Relaxed structures: P42/mnm RuO2(110) on R-3 MgPdF6(21-3-2)

3 cells of RuO2(110) on 1 of MgPdF6(21-3-2), with [1-1-1] along [2-201]; the film is strained by +3.1% and −2.1% in the plane and −0.2% along its normal. The learned potential PET-MAD placed the film on the substrate, for up to three pairs of terminations. DFT then relaxed up to 6 Å on each side of the interface, with the rest of the substrate held and the rest of the film rigid, and the same atoms of each slab alone.

The interface (72 F, 12 Mg, 48 O, 12 Pd and 24 Ru atoms), relaxed in r2SCAN+rVV10:
168
Lattice="7.1966 0 0 2.6454 8.2706 0 0 0 46.08" pbc="T T F"
F 7.378 1.141 6.9
F 7.102 3.781 6.996
F 2.265 2.685 7.662
Pd 7.606 2.462 8.194
F 3.604 0.329 8.454
Mg 3.844 2.186 8.618
F 6.572 5.988 8.611
F 5.742 2.277 8.708
F 8.674 7.591 9.125
F 1.011 1.056 9.448
F 7.861 3.783 9.618
Pd 6.885 7.379 9.806
Mg 3.215 7.534 10
F 2.983 5.578 10.149
F 3.218 2.883 10.241
F 5.091 7.214 10.46
F 5.356 4.418 10.705
F 4.504 0.627 11.047
F 7.536 6.176 11.13
Mg 7.207 4.249 11.412
Pd 3.6 4.303 11.466
F 6.837 2.338 11.756
F 2.567 7.918 11.76
F 1.838 4.128 12.187
F 2.071 1.231 12.262
F 4.243 2.993 12.699
F 3.957 5.709 12.696
Mg 3.925 1.037 12.944
Pd 7.508 1.049 13.005
F 6.546 4.705 13.258
F 6.219 7.405 13.318
F 5.746 0.843 13.699
F 8.647 6.293 13.835
F 3.623 8.002 14.216
F 7.847 2.432 14.276
Mg 3.281 6.087 14.541
Pd 6.879 6.087 14.541
F 3.265 1.472 14.806
F 2.938 4.172 14.867
F 5.111 5.881 15.248
F 5.366 3.061 15.383
F 7.54 4.77 15.764
F 7.212 7.47 15.824
Pd 3.598 2.855 16.09
Mg 7.197 2.855 16.09
F 6.854 0.94 16.415
F 2.63 6.51 16.355
F 1.83 2.649 16.796
F 4.731 8.099 16.931
F 4.259 1.537 17.312
F 3.931 4.237 17.372
Pd 2.963 7.893 17.638
Mg 6.561 7.893 17.638
F 6.546 3.278 17.903
F 6.219 5.978 17.963
F 8.392 7.687 18.344
F 8.647 4.866 18.48
F 0.651 1.004 18.921
F 3.623 6.575 18.861
Mg 3.281 4.66 19.186
Pd 6.879 4.66 19.186
F 3.265 0.045 19.451
F 2.938 2.745 19.511
F 5.111 4.454 19.892
F 5.367 1.633 20.028
F 7.54 3.342 20.409
F 7.215 6.034 20.472
Pd 3.603 1.429 20.718
Mg 7.18 1.442 20.799
F 2.637 5.062 21.035
F 9.491 7.775 21.052
F 1.841 1.256 21.447
F 4.696 6.674 21.6
F 3.982 2.84 21.948
F 4.26 0.127 21.954
Pd 2.925 6.468 22.302
Mg 6.539 6.47 22.271
F 6.57 1.93 22.642
F 6.204 4.57 22.701
F 8.366 6.298 23.024
F 1.429 3.566 23.365
F 3.54 5.173 23.601
F 3.163 7.879 23.571
Mg 3.309 3.211 23.696
Pd 6.836 3.317 24.001
F 2.761 1.403 24.081
F 6.027 6.828 24.089
F 5.015 3.131 24.631
F 5.21 0.437 24.915
Mg 7.056 0.153 25.337
F 7.47 2.03 25.295
Pd 3.376 0.018 25.376
F 7.157 4.583 25.35
F 4.255 7.766 25.853
F 3.014 1.543 26.663
F 6.773 6.902 26.655
O 9.471 8.256 27.334
O 3.827 5.495 27.43
O 5.372 2.772 27.453
Ru 6.145 1.397 28.515
O 0.733 2.191 28.517
Ru 4.623 4.153 28.469
O 6.411 4.951 28.545
Ru 3.098 6.899 28.519
Ru 2.571 1.385 28.633
O 2.834 3.347 28.594
O 8.532 6.078 28.61
Ru 6.7 6.906 28.638
O 4.871 7.723 28.568
O 4.391 0.564 28.658
Ru 8.217 4.141 28.685
O 6.901 0.017 29.771
O 5.372 2.793 29.782
O 3.881 5.511 29.778
O 2.488 1.379 30.512
O 8.189 4.125 30.541
O 6.681 6.87 30.518
O 5.035 0.805 31.699
O 7.187 1.943 31.715
Ru 1.758 2.743 31.734
Ru 5.353 2.754 31.698
O 3.518 3.561 31.705
O 5.673 4.702 31.724
Ru 3.841 5.51 31.697
Ru 7.432 5.517 31.735
O 9.201 6.319 31.7
O 4.154 7.459 31.715
Ru 5.916 8.264 31.728
Ru 9.517 8.267 31.694
O 2.515 1.374 32.938
O 8.195 4.131 32.938
O 6.678 6.888 32.938
O 5.353 2.752 33.646
O 3.836 5.509 33.646
O 9.515 8.266 33.646
O 4.347 0.558 34.87
Ru 2.512 1.374 34.884
Ru 6.112 1.373 34.856
O 7.875 2.191 34.869
O 2.829 3.315 34.87
Ru 4.594 4.13 34.856
Ru 8.192 4.131 34.884
O 6.358 4.948 34.869
O 8.509 6.072 34.87
Ru 3.077 6.887 34.856
Ru 6.674 6.888 34.884
O 4.841 7.705 34.869
O 5.355 2.753 36.06
O 3.838 5.51 36.06
O 9.518 8.267 36.06
O 2.51 1.37 36.819
O 8.19 4.127 36.819
O 6.672 6.883 36.819
Ru 5.349 2.749 37.928
Ru 3.832 5.506 37.928
Ru 9.512 8.263 37.928
O 5.052 0.818 38.069
O 7.165 1.925 38.077
Ru 1.751 2.75 38.104
O 3.535 3.575 38.069
O 5.648 4.682 38.077
Ru 7.43 5.507 38.104
O 9.215 6.332 38.069
O 4.131 7.438 38.077
Ru 5.913 8.264 38.104
O 2.51 1.373 39.183
O 8.19 4.129 39.183
O 6.673 6.886 39.183

The strained slab of P42/mnm RuO2(110) alone (48 O and 24 Ru atoms), relaxed in r2SCAN+rVV10:
72
Lattice="7.1966 0 0 2.6454 8.2706 0 0 0 25.6" pbc="T T F"
O 6.862 0.003 6.915
O 5.345 2.76 6.915
O 3.828 5.516 6.915
O 4.322 0.561 8.043
Ru 6.104 1.381 7.983
O 7.886 2.201 8.043
O 2.805 3.318 8.043
Ru 4.587 4.138 7.983
O 6.369 4.958 8.043
O 8.484 6.075 8.043
Ru 3.07 6.895 7.983
O 4.852 7.715 8.043
Ru 2.505 1.381 8.186
Ru 8.185 4.138 8.186
Ru 6.668 6.895 8.186
O 6.862 0.002 9.276
O 5.345 2.759 9.276
O 3.828 5.516 9.276
O 2.507 1.382 10.043
O 8.186 4.138 10.043
O 6.669 6.895 10.043
Ru 3.265 0.003 11.245
Ru 6.863 0.004 11.202
O 5.03 0.815 11.214
O 7.179 1.949 11.215
Ru 1.748 2.76 11.245
Ru 5.346 2.761 11.202
O 3.514 3.571 11.214
O 5.662 4.706 11.215
Ru 3.829 5.517 11.202
Ru 7.428 5.517 11.245
O 9.193 6.328 11.214
O 4.145 7.463 11.215
O 2.508 1.382 12.447
O 8.187 4.139 12.447
O 6.67 6.896 12.447
O 6.862 0.004 13.156
O 5.345 2.76 13.156
O 3.828 5.517 13.156
O 4.339 0.566 14.38
Ru 2.504 1.382 14.394
Ru 6.104 1.381 14.366
O 7.867 2.199 14.378
O 2.822 3.323 14.38
Ru 4.587 4.138 14.366
Ru 8.184 4.138 14.394
O 6.35 4.956 14.378
O 8.501 6.079 14.38
Ru 3.07 6.895 14.366
Ru 6.667 6.895 14.394
O 4.833 7.713 14.378
O 6.865 0.004 15.57
O 5.347 2.761 15.57
O 3.83 5.518 15.57
O 2.502 1.378 16.329
O 8.182 4.134 16.329
O 6.665 6.891 16.329
Ru 6.859 0 17.438
Ru 5.342 2.757 17.438
Ru 3.825 5.514 17.438
Ru 3.26 0.001 17.614
O 5.045 0.826 17.578
O 7.157 1.933 17.586
Ru 1.743 2.758 17.614
O 3.527 3.583 17.578
O 5.64 4.689 17.586
Ru 7.423 5.515 17.614
O 9.207 6.34 17.578
O 4.123 7.446 17.586
O 2.503 1.38 18.693
O 8.182 4.137 18.693
O 6.665 6.894 18.693
